Relaxed crystal structures

TeSe5 (C2), relaxed in optB86b-vdW:
{"group": "C2", "cell": {"a": 7.234, "b": 4.139, "c": 10.605, "beta": 90.68}, "sites": [["Te", "2a", 0, 0, 0], ["Se", "2b", 0, 0.9449, 0.5], ["Se", "4c", 0.1218, 0.5812, 0.3396], ["Se", "4c", 0.1247, 0.5898, 0.8245]]}

W3TeSe5 (Cm), relaxed in optB86b-vdW:
{"group": "Cm", "cell": {"a": 5.783, "b": 10.014, "c": 6.973, "beta": 105.81}, "sites": [["W", "2a", 0.34, 0, 0], ["W", "4b", 0.3326, 0.3307, 0.0014], ["Te", "2a", 0.0947, 0, 0.283], ["Se", "4b", 0.0837, 0.3336, 0.251], ["Se", "2a", 0.9206, 0, 0.7576], ["Se", "4b", 0.9198, 0.3327, 0.7497]]}

Re2TeSe3 (P-1), relaxed in optB86b-vdW:
{"group": "P-1", "cell": {"a": 6.712, "b": 6.871, "c": 7.248, "alpha": 98.62, "beta": 103.74, "gamma": 119.93}, "sites": [["Re", "2i", 0.1979, 0.2099, 0.0026], ["Re", "2i", 0.2472, 0.8143, -0.0104], ["Te", "2i", 0.9442, 0.8222, 0.6829], ["Se", "2i", 0.4661, 0.7984, 0.7505], ["Se", "2i", -0.0154, 0.3561, 0.7883], ["Se", "2i", 0.5048, 0.3329, 0.8149]]}

Bi4TeSe5 (Pm), relaxed in optB86b-vdW:
{"group": "Pm", "cell": {"a": 7.276, "b": 4.203, "c": 10.088, "beta": 103.86}, "sites": [["Se", "1a", 0, 0, 0], ["Se", "1b", 0.4977, 0.5, 0.0056], ["Bi", "1a", 0.3929, 0, 0.2001], ["Bi", "1b", 0.9025, 0.5, 0.1996], ["Bi", "1a", 0.6004, 0, 0.811], ["Bi", "1b", 0.1014, 0.5, 0.8067], ["Te", "1a", 0.7937, 0, 0.3843], ["Se", "1b", 0.2834, 0.5, 0.361], ["Se", "1a", 0.2179, 0, 0.6478], ["Se", "1b", 0.7111, 0.5, 0.6505]]}

Lu2Se3 (R-3c), relaxed in optB86b-vdW:
{"group": "R-3c", "cell": {"a": 6.993, "c": 19.028}, "sites": [["Lu", "12c", 0, 0, 0.1538], ["Se", "18e", 0.3094, 0, 0.25]]}

Lu2Se3 (C2/m), relaxed in optB86b-vdW:
{"group": "C2/m", "cell": {"a": 6.881, "b": 11.91, "c": 6.849, "beta": 109.53}, "sites": [["Lu", "2a", 0, 0, 0], ["Lu", "2d", 0, 0.5, 0.5], ["Lu", "4g", 0, 0.333, 0], ["Se", "4i", 0.2529, 0, 0.7491], ["Se", "8j", 0.2492, 0.3347, 0.7514]]}

LaLu3TeSe5 (P1), relaxed in optB86b-vdW:
{"group": "P1", "cell": {"a": 7.266, "b": 7.153, "c": 6.889, "alpha": 100.06, "beta": 98.27, "gamma": 121.51}, "sites": [["Lu", "1a", 0, 0, 0], ["Lu", "1a", 0.6562, 0.3325, 0.9908], ["La", "1a", 0.3269, 0.6705, 0.9866], ["Lu", "1a", 0.5132, 0.5087, 0.5004], ["Te", "1a", 0.0683, 0.4123, 0.2865], ["Se", "1a", 0.4052, 0.099, 0.2416], ["Se", "1a", 0.7444, 0.738, 0.2422], ["Se", "1a", 0.2669, 0.2424, 0.7457], ["Se", "1a", 0.8998, 0.5887, 0.7503], ["Se", "1a", 0.6236, 0.9367, 0.7491]]}

La2Lu2TeSe5 (Cm), relaxed in optB86b-vdW:
{"group": "Cm", "cell": {"a": 13.242, "b": 4.113, "c": 10.019, "beta": 90.08}, "sites": [["Lu", "2a", 0.005, 0, 0], ["Lu", "2a", -0.0069, 0, 0.5064], ["La", "2a", 0.7357, 0, 0.2698], ["La", "2a", 0.2495, 0, 0.7483], ["Se", "2a", 0.0744, 0, 0.2566], ["Se", "2a", 0.912, 0, 0.7551], ["Te", "2a", 0.3484, 0, 0.0656], ["Se", "2a", 0.352, 0, 0.4492], ["Se", "2a", 0.6383, 0, 0.9368], ["Se", "2a", 0.6341, 0, 0.5651]]}

Lu3YTeSe5 (P1), relaxed in optB86b-vdW:
{"group": "P1", "cell": {"a": 6.994, "b": 6.947, "c": 7.021, "alpha": 100.28, "beta": 97.83, "gamma": 120.28}, "sites": [["Lu", "1a", 0, 0, 0], ["Lu", "1a", 0.6554, 0.3306, 0.9912], ["Lu", "1a", 0.3354, 0.6709, 0.998], ["Y", "1a", 0.5192, 0.5052, 0.5042], ["Te", "1a", 0.075, 0.4287, 0.2757], ["Se", "1a", 0.4043, 0.0823, 0.2359], ["Se", "1a", 0.7361, 0.7458, 0.2378], ["Se", "1a", 0.2572, 0.2567, 0.7559], ["Se", "1a", 0.922, 0.5879, 0.7604], ["Se", "1a", 0.5974, 0.9211, 0.7611]]}

Lu3YTeSe5 (Cm), relaxed in optB86b-vdW:
{"group": "Cm", "cell": {"a": 7.02, "b": 12.003, "c": 7.121, "beta": 110.91}, "sites": [["Lu", "2a", 0.005, 0, 0.995], ["Lu", "4b", 0.0006, 0.331, 0.0063], ["Y", "2a", 0.4885, 0, 0.5111], ["Te", "2a", 0.7781, 0, 0.2833], ["Se", "2a", 0.257, 0, 0.7648], ["Se", "4b", 0.2542, 0.1647, 0.2412], ["Se", "4b", 0.7437, 0.1659, 0.7672]]}

Lu3YTeSe5 (Cm), relaxed in optB86b-vdW:
{"group": "Cm", "cell": {"a": 13.024, "b": 3.941, "c": 9.905, "beta": 88.86}, "sites": [["Lu", "2a", 0.005, 0, 0], ["Lu", "2a", 0.9959, 0, 0.51], ["Y", "2a", 0.7403, 0, 0.2841], ["Lu", "2a", 0.2487, 0, 0.7469], ["Se", "2a", 0.0839, 0, 0.257], ["Se", "2a", 0.8995, 0, 0.7586], ["Te", "2a", 0.3418, 0, 0.0751], ["Se", "2a", 0.3486, 0, 0.4549], ["Se", "2a", 0.6377, 0, 0.9156], ["Se", "2a", 0.6416, 0, 0.5688]]}
